Relaxed point defects in SrTe3O8 (P42/m)

Each is one defect in a periodic cell, named by the atoms that it adds and removes. Nearby atoms may have rearranged, and its site needn't be the most stable one. Unless it was free, the lattice is the bulk crystal's, which may come from another functional.

Hf in place of one Te atom (HfO32Sr4Te11, charge -2), loosely relaxed in r2SCAN:
48
Lattice="0 6.8697 -6.7764 6.8697 0 -6.7764 -6.8697 0 -6.7764" pbc="T T T"
Sr 0.014 6.84 -18.636
O -0.309 4.656 -16.932
O 1.696 6.053 -16.94
O -2.785 5.617 -15.642
O -1.35 2.81 -14.971
O 1.351 4.063 -14.969
O 0.853 1.565 -13.551
Hf -0.002 3.436 -13.554
O -0.855 5.308 -13.556
Te -2.892 5.397 -13.555
Te 3.872 5.372 -13.553
O -4.613 6.494 -13.553
O 2.229 6.555 -13.552
O -1.355 2.817 -12.138
O 1.348 4.065 -12.137
O 2.786 1.258 -11.465
O -2.784 5.616 -11.467
O 4.067 5.621 -11.494
Te -3.435 0.004 -10.165
O -1.695 0.82 -10.17
O 0.308 2.218 -10.178
Te -1.506 3.01 -10.213
Te 1.506 3.865 -10.214
O -0.309 4.658 -10.173
O 1.696 6.055 -10.168
Te 5.364 3.007 -10.119
Te -5.364 3.863 -10.115
O -4.085 1.258 -8.864
O 2.801 1.251 -8.837
O -2.802 5.618 -8.838
Sr -0.013 0.026 -8.471
Sr 0.014 6.845 -8.47
O -1.233 2.793 -8.086
O 1.235 4.08 -8.085
O 4.64 0.317 -6.778
O -2.259 0.378 -6.777
Te -3.979 1.475 -6.776
Te 2.997 1.5 -6.778
O 0.858 1.686 -6.778
Te 0.001 3.436 -6.777
O -0.857 5.184 -6.776
O -1.234 2.791 -5.469
O 1.235 4.079 -5.468
Sr -0.014 0.025 -5.084
O 2.802 1.255 -4.716
Te -3.434 0.001 -3.389
O -1.695 0.818 -3.385
O 0.309 2.215 -3.379

Hf in place of one Te atom (HfO32Sr4Te11), loosely relaxed in r2SCAN:
48
Lattice="0 6.8697 -6.7764 6.8697 0 -6.7764 -6.8697 0 -6.7764" pbc="T T T"
O 1.683 6.084 -16.951
O -0.298 4.643 -16.886
O -2.83 5.608 -15.638
Sr -0.046 6.85 -15.246
O -1.207 2.755 -14.877
O 1.374 3.941 -14.87
O 0.872 1.669 -13.56
Te 0.05 3.402 -13.556
O -0.732 5.134 -13.55
Te -3.037 5.415 -13.556
Te 3.862 5.404 -13.556
O -4.672 6.492 -13.553
O 2.2 6.571 -13.555
O -1.202 2.746 -12.233
O 1.38 3.929 -12.242
Sr 0.004 0.004 -11.878
Sr -0.045 6.86 -11.866
O 2.906 1.311 -11.505
O -2.828 5.609 -11.474
O 4.042 5.628 -11.494
Te -3.439 0.027 -10.164
Te 3.431 0.028 -10.171
O -1.676 0.827 -10.187
Te -1.491 2.981 -10.204
Te -5.371 3.869 -10.192
O -0.298 4.643 -10.232
O 1.682 6.082 -10.164
O 0.319 2.22 -10.113
Te 5.379 2.981 -10.135
Te 1.498 3.868 -10.145
O -3.967 1.308 -8.829
O 2.834 1.307 -8.849
O -2.828 5.628 -8.842
Sr 0.005 6.866 -8.458
O -1.361 2.828 -8.087
O 1.202 4.057 -8.102
O -2.215 0.291 -6.78
O 4.627 0.336 -6.78
Hf -3.895 1.48 -6.779
Te 2.972 1.501 -6.78
O 0.767 1.694 -6.784
Te -0.06 3.428 -6.78
O -0.854 5.186 -6.776
O -1.355 2.822 -5.469
O 1.207 4.048 -5.458
O 2.834 1.307 -4.709
O -1.675 0.827 -3.37
O 0.319 2.22 -3.441

Hf in place of one Te atom (HfO32Sr4Te11, charge -1, atomic moments summing to 0.9 μB), loosely relaxed in r2SCAN:
48
Lattice="0 6.8697 -6.7764 6.8697 0 -6.7764 -6.8697 0 -6.7764" pbc="T T T"
O -0.288 4.643 -16.893
O 1.694 6.07 -16.941
O -2.806 5.62 -15.636
Sr -0.046 6.829 -15.256
O -1.205 2.772 -14.882
O 1.38 3.906 -14.868
O 0.869 1.638 -13.563
Te 0.047 3.396 -13.556
Te -3.029 5.418 -13.554
Te 3.916 5.416 -13.555
O -4.667 6.485 -13.553
O 2.215 6.537 -13.554
O -0.735 5.152 -13.549
O -1.196 2.756 -12.23
O 1.388 3.891 -12.246
Sr 0.015 0.029 -11.862
Sr -0.052 6.844 -11.854
O 2.872 1.291 -11.506
O -2.803 5.623 -11.476
O 4.075 5.643 -11.487
Te -3.438 0.026 -10.165
Te 3.432 0.027 -10.17
O -1.687 0.837 -10.178
Te -1.511 2.997 -10.182
Te 5.36 2.997 -10.152
Te -5.353 3.853 -10.205
O -0.287 4.642 -10.229
O 1.695 6.069 -10.178
O 0.306 2.219 -10.087
Te 1.517 3.852 -10.132
O 2.81 1.295 -8.856
O -4.001 1.287 -8.828
O -2.798 5.64 -8.85
O 1.282 4.06 -8.153
O -1.459 2.856 -8.14
O -2.228 0.306 -6.781
O 4.612 0.37 -6.781
Hf -3.911 1.494 -6.779
Te 2.922 1.491 -6.779
O 0.781 1.61 -6.784
Te -0.059 3.43 -6.78
O -0.856 5.275 -6.775
O -1.45 2.844 -5.42
O 1.29 4.046 -5.409
O 2.813 1.297 -4.702
O 0.306 2.219 -3.464
O -1.687 0.837 -3.373
Sr 0.022 0.013 -1.697
